Relaxed crystal structures

Bi2CuO4 (Pbam), relaxed in r2SCAN+rVV10:
{"group": "Pbam", "cell": {"a": 8.26, "b": 9.141, "c": 5.973}, "sites": [["Bi", "4g", 0.1227, 0.3127, 0], ["Bi", "4h", 0.1731, 0.6677, 0.5], ["Cu", "4e", 0, 0, 0.2486], ["O", "4g", 0.127, 0.0878, 0], ["O", "4h", 0.079, 0.1252, 0.5], ["O", "8i", 0.2016, 0.8225, 0.2488]]}

Bi2ZnO4 (P42/mbc), relaxed in r2SCAN+rVV10:
{"group": "P4_2/mbc", "cell": {"a": 8.461, "c": 6.178}, "sites": [["Zn", "4d", 0, 0.5, 0.25], ["Bi", "8h", 0.169, 0.1587, 0], ["O", "8g", 0.6744, 0.1744, 0.25], ["O", "8h", 0.0867, 0.6471, 0]]}

Bi2ZnO4 (P21/c), relaxed in r2SCAN+rVV10:
{"group": "P2_1/a", "cell": {"a": 8.591, "b": 8.172, "c": 6.024, "beta": 95.49}, "sites": [["Zn", "4e", -0.012, 0.9987, 0.249], ["Bi", "4e", 0.1586, 0.342, 0.9596], ["Bi", "4e", 0.1831, 0.66, 0.5232], ["O", "4e", 0.1438, 0.0938, 0.0487], ["O", "4e", 0.0763, 0.1615, 0.5137], ["O", "4e", 0.2201, 0.8763, 0.7196], ["O", "4e", 0.1469, 0.7849, 0.2137]]}

BiAlO3 (I4/m), relaxed in r2SCAN+rVV10:
{"group": "I4/m", "cell": {"a": 11.745, "c": 3.616}, "sites": [["Bi", "8h", 0.1688, 0.1451, 0.5], ["Al", "8h", 0.471, 0.1313, 0.5], ["O", "8h", 0.6072, 0.0227, 0.5], ["O", "8h", 0.3333, 0.2139, 0.5], ["O", "8h", 0.5481, 0.2695, 0.5]]}

BiAlO3 (P21/c), relaxed in r2SCAN+rVV10:
{"group": "P2_1/a", "cell": {"a": 9.128, "b": 10.964, "c": 5.735, "beta": 89.77}, "sites": [["Al", "4e", 0.937, 0.0976, 0.1291], ["Al", "4e", 0.9428, 0.1031, 0.6257], ["Bi", "4e", 0.1148, 0.3607, 0.8801], ["Bi", "4e", 0.2443, 0.1587, 0.3817], ["O", "4e", 0.8807, 0.9992, 0.8707], ["O", "4e", 0.8824, 0.9935, 0.3827], ["O", "4e", 0.0155, 0.1944, 0.8805], ["O", "4e", 1.0171, 0.1986, 0.3744], ["O", "4e", 0.2622, 0.3124, 0.134], ["O", "4e", 0.2645, 0.3081, 0.6273]]}

Bi2NiO4 (P21/c), relaxed in r2SCAN+rVV10:
{"group": "P2_1/a", "cell": {"a": 8.419, "b": 8.165, "c": 6.082, "beta": 94.79}, "sites": [["Ni", "4e", 0.9902, 0.9942, 0.2496], ["Bi", "4e", 0.1576, 0.3448, 0.9608], ["Bi", "4e", 0.1746, 0.6619, 0.5268], ["O", "4e", 0.1387, 0.0967, 0.0336], ["O", "4e", 0.0808, 0.1513, 0.5035], ["O", "4e", 0.2122, 0.8716, 0.7286], ["O", "4e", 0.1483, 0.798, 0.2285]]}

Bi2MgO4 (P21/c), relaxed in r2SCAN+rVV10:
{"group": "P2_1/a", "cell": {"a": 8.512, "b": 8.351, "c": 6.066, "beta": 94.41}, "sites": [["Mg", "4e", 0.9907, 0.9974, 0.2494], ["Bi", "4e", 0.1568, 0.3386, 0.9618], ["Bi", "4e", 0.1769, 0.6642, 0.5259], ["O", "4e", 0.1394, 0.0973, 0.0317], ["O", "4e", 0.0828, 0.1502, 0.5048], ["O", "4e", 0.2096, 0.8657, 0.7336], ["O", "4e", 0.1514, 0.8026, 0.2328]]}

CsBiO3 (P63/mmc), relaxed in r2SCAN:
{"group": "P6_3/mmc", "cell": {"a": 6.629, "c": 5.757}, "sites": [["Cs", "2d", "1/3", "2/3", 0.75], ["Bi", "2a", 0, 0, 0], ["O", "6h", 0.138, 0.276, 0.25]]}

RbBiO3 (Pnma), relaxed in r2SCAN:
{"group": "Pnma", "cell": {"a": 7.679, "b": 3.38, "c": 13.538}, "sites": [["Rb", "4c", 0.4267, 0.25, 0.8099], ["Bi", "4c", 0.1797, 0.25, 0.0453], ["O", "4c", 0.2704, 0.25, 0.1807], ["O", "4c", 0.1855, 0.25, 0.4865], ["O", "4c", 0.013, 0.25, 0.9191]]}

RbBiO3 (C2/m), relaxed in r2SCAN+rVV10:
{"group": "C2/m", "cell": {"a": 11.074, "b": 6.232, "c": 5.756, "beta": 102.73}, "sites": [["Rb", "4i", 0.3323, 0, 0.274], ["Bi", "2a", 0, 0, 0], ["Bi", "2c", 0, 0, 0.5], ["O", "4i", 0.1467, 0, 0.8186], ["O", "8j", 0.0731, 0.2198, 0.2853]]}

Bi2CdO4 (P21/c), relaxed in r2SCAN+rVV10:
{"group": "P2_1/a", "cell": {"a": 9.15, "b": 8.502, "c": 6.008, "beta": 99}, "sites": [["Cd", "4e", 0.9909, 1.0062, 0.2465], ["Bi", "4e", 0.1656, 0.338, 0.9509], ["Bi", "4e", 0.1921, 0.6671, 0.5142], ["O", "4e", 0.1676, 0.1019, 0.0632], ["O", "4e", 0.085, 0.1843, 0.5307], ["O", "4e", 0.2241, 0.8785, 0.709], ["O", "4e", 0.1435, 0.7888, 0.1955]]}

Bi2CdO4 (P42/mbc), relaxed in r2SCAN+rVV10:
{"group": "P4_2/mbc", "cell": {"a": 8.891, "c": 6.334}, "sites": [["Cd", "4d", 0, 0.5, 0.25], ["Bi", "8h", 0.1792, 0.1646, 0], ["O", "8g", 0.68, 0.18, 0.25], ["O", "8h", 0.0882, 0.6646, 0]]}
